Relaxed surfaces of HfSnO4 (P2/c)

Miller indices refer to the conventional cell with roughly a = 4.8 Å, b = 5.7 Å, c = 5.2 Å, beta = 90.8°. A slab's termination, or an adsorbate's site, needn't be the most stable one. Unless it was free, the lattice is the bulk crystal's, which may come from another functional.

A (11-1) slab (8 Hf, 32 O and 8 Sn atoms), relaxed in r2SCAN:
48
Lattice="7.1906 0 0 -3.3116 6.7305 0 0 0 26.5028" pbc="T T F"
O -0.426 4.898 7.569
O 4.569 2.685 7.931
O 2.348 4.644 7.862
O 0.632 2.256 8.446
Sn 2.687 2.819 8.505
Hf 0.979 5.892 8.528
O 2.705 0.707 8.634
Hf -1.062 3.509 8.777
Sn 0.773 0.295 9.12
O 5.934 0.353 9.368
O -2.362 5.086 9.623
O 0.437 4.795 10.054
O 2.885 3.062 10.51
O 5.679 2.858 10.806
O 0.793 0.899 11.059
Sn 5.929 0.96 11.44
Hf 4.325 4.328 11.489
O 3.917 0.488 11.571
O 2.727 5.617 11.831
Hf 2.387 1.78 12.033
Sn 0.709 5.152 12.016
O -1.321 5.237 12.479
O 0.954 3.249 12.649
O 3.767 3.037 13.041
O 6.168 1.244 13.462
O 1.791 1.032 13.854
O 0.753 5.775 14.024
Hf 0.357 2.501 14.47
Sn -1.277 5.86 14.487
O 3.896 5.395 14.672
O -1.173 3.793 14.932
Hf 2.298 6.684 15.013
Sn 4.006 3.322 15.063
O 1.951 3.383 15.444
O 4.256 1.423 15.697
O -0.141 1.219 15.993
O -1.004 6.217 16.449
O 1.794 5.926 16.88
O 4.001 3.929 17.135
Sn 1.971 3.986 17.383
Hf 3.807 0.772 17.726
O 0.039 3.574 17.868
Sn 0.057 1.462 17.998
Hf -1.547 5.12 17.975
O 2.113 2.026 18.057
O 5.366 1.597 18.572
O -2.915 6.368 18.64
O -0.141 6.114 18.934

A (110) slab (6 Hf, 24 O and 6 Sn atoms), relaxed in r2SCAN:
36
Lattice="5.2348 0 0 -0.0935 7.5005 0 0 0 24.8724" pbc="T T F"
O 2.276 7.155 7.532
O 0.244 3.261 7.589
O 4.851 0.473 8.243
O 2.972 4.241 8.202
Hf 3.961 2.302 8.286
Sn 3.75 6.119 8.301
O 0.301 5.641 9.087
O 2.124 1.908 9.204
Hf 1.234 3.8 9.24
Sn 1.327 0.047 9.27
O 4.733 2.816 10.044
O 2.886 6.564 10.087
O 0.421 0.18 11.138
O 2.152 3.947 11.164
Sn 3.855 3.035 11.884
Hf 3.851 6.748 11.882
O 3.04 1.184 11.988
O 4.774 4.929 11.991
O 0.367 2.571 12.882
O 2.102 6.316 12.885
Hf 1.29 0.752 12.991
Sn 1.286 4.466 12.988
O 2.99 3.553 13.708
O 4.721 7.321 13.735
O 2.255 0.937 14.786
O 0.408 4.684 14.828
Hf 3.907 3.7 15.633
Sn 3.814 7.454 15.603
O 3.017 5.592 15.668
O 4.841 1.86 15.785
Sn 1.391 1.381 16.572
Hf 1.18 5.199 16.587
O 0.29 7.028 16.629
O 2.169 3.26 16.67
O 2.865 0.345 17.341
O 4.897 4.24 17.284

A (021) slab (10 Hf, 40 O and 10 Sn atoms), relaxed in r2SCAN:
60
Lattice="4.8294 0 0 0.2027 11.9379 0 0 0 26.9041" pbc="T T F"
O 0.746 4.929 7.437
O 1.829 10.916 7.416
O 1.126 2.03 7.558
O 1.568 7.956 7.566
Hf 0.278 6.643 8.249
Sn 2.272 0.618 8.294
Hf 0.167 3.422 8.571
Sn 2.476 9.41 8.57
O 3.737 5.135 9.145
O 3.499 2.02 9.206
O 3.894 8.094 9.221
O 3.735 11.064 9.155
O 1.196 6.63 10.03
O 1.311 0.689 10.108
O 1.364 3.629 10.164
O 1.251 9.587 10.185
Sn 2.552 5.259 10.723
Hf 4.972 11.255 10.731
Sn 2.457 2.076 11.106
Hf 4.946 8.06 11.143
O 3.586 3.696 11.664
O 3.873 9.71 11.714
O 3.63 6.647 11.811
O 3.725 0.692 11.863
O 1.447 5.302 12.528
O 1.262 11.235 12.585
O 1.142 2.205 12.669
O 1.463 8.209 12.69
Hf 0.096 3.905 13.205
Sn 2.576 9.863 13.275
Sn 2.557 6.664 13.629
Hf 4.834 0.684 13.699
O 3.789 2.384 14.235
O 3.67 8.318 14.214
O 3.871 5.292 14.319
O 3.687 11.225 14.376
O 1.206 3.897 15.041
O 1.503 9.88 15.093
O 1.345 0.893 15.24
O 1.261 6.817 15.191
Sn 2.474 2.513 15.798
Hf 0.188 8.467 15.761
Hf 0.162 5.272 16.173
Sn 2.582 11.268 16.181
O 3.566 0.96 16.74
O 3.883 6.94 16.719
O 3.62 3.901 16.796
O 3.937 9.897 16.874
O 1.432 2.57 17.698
O 1.398 5.463 17.749
O 1.24 8.433 17.683
O 1.397 11.392 17.759
Hf 4.764 1.168 18.333
Sn 2.658 7.117 18.335
Sn 2.658 3.971 18.61
Hf 4.855 9.884 18.655
O 3.805 2.56 19.346
O 3.566 8.571 19.338
O 3.304 5.611 19.488
O 4.387 11.598 19.467

A (111) slab (8 Hf, 32 O and 8 Sn atoms), relaxed in r2SCAN:
48
Lattice="7.0532 0 0 3.2374 6.7665 0 0 0 26.6115" pbc="T T F"
O 7.946 6.208 7.791
O 0.666 0.041 7.881
O 5.585 4.232 7.979
O 2.404 3.673 8.468
Sn 5.915 0.776 8.61
Hf 7.427 4.469 8.629
O 7.274 2.308 8.82
Sn 4.006 4.985 8.895
Hf 2.112 1.499 9.005
O 4.24 1.691 9.394
O 5.509 6.388 9.78
O 9.629 6.15 10.047
O 7.305 4.475 10.636
O 4.45 4.191 10.826
O 2.12 2.144 10.951
Hf 4.187 2.279 11.456
O 6.187 1.764 11.606
Sn 5.815 5.624 11.615
O 4.102 0.185 11.936
Hf 9.316 6.375 12.028
Sn 7.692 3.05 12.055
O 4.27 6.515 12.552
O 9.132 4.464 12.727
O 6.327 4.273 13.095
O 3.964 2.493 13.516
O 1.158 2.303 13.885
O 6.02 0.251 14.06
Hf 0.974 0.392 14.584
Sn 2.599 3.716 14.557
O 6.189 6.581 14.676
Sn 4.476 1.143 14.996
O 4.104 5.003 15.005
Hf 6.104 4.487 15.155
O 8.17 4.623 15.66
O 5.84 2.576 15.786
O 2.986 2.292 15.976
O 0.662 0.617 16.565
O 4.782 0.378 16.831
O 6.05 5.076 17.217
Hf 8.179 5.267 17.607
Sn 6.285 1.782 17.717
O 3.017 4.459 17.792
Hf 2.863 2.298 17.983
Sn 4.376 5.99 18.002
O 7.886 3.093 18.144
O 4.705 2.534 18.632
O 9.624 6.725 18.731
O 2.344 0.559 18.821
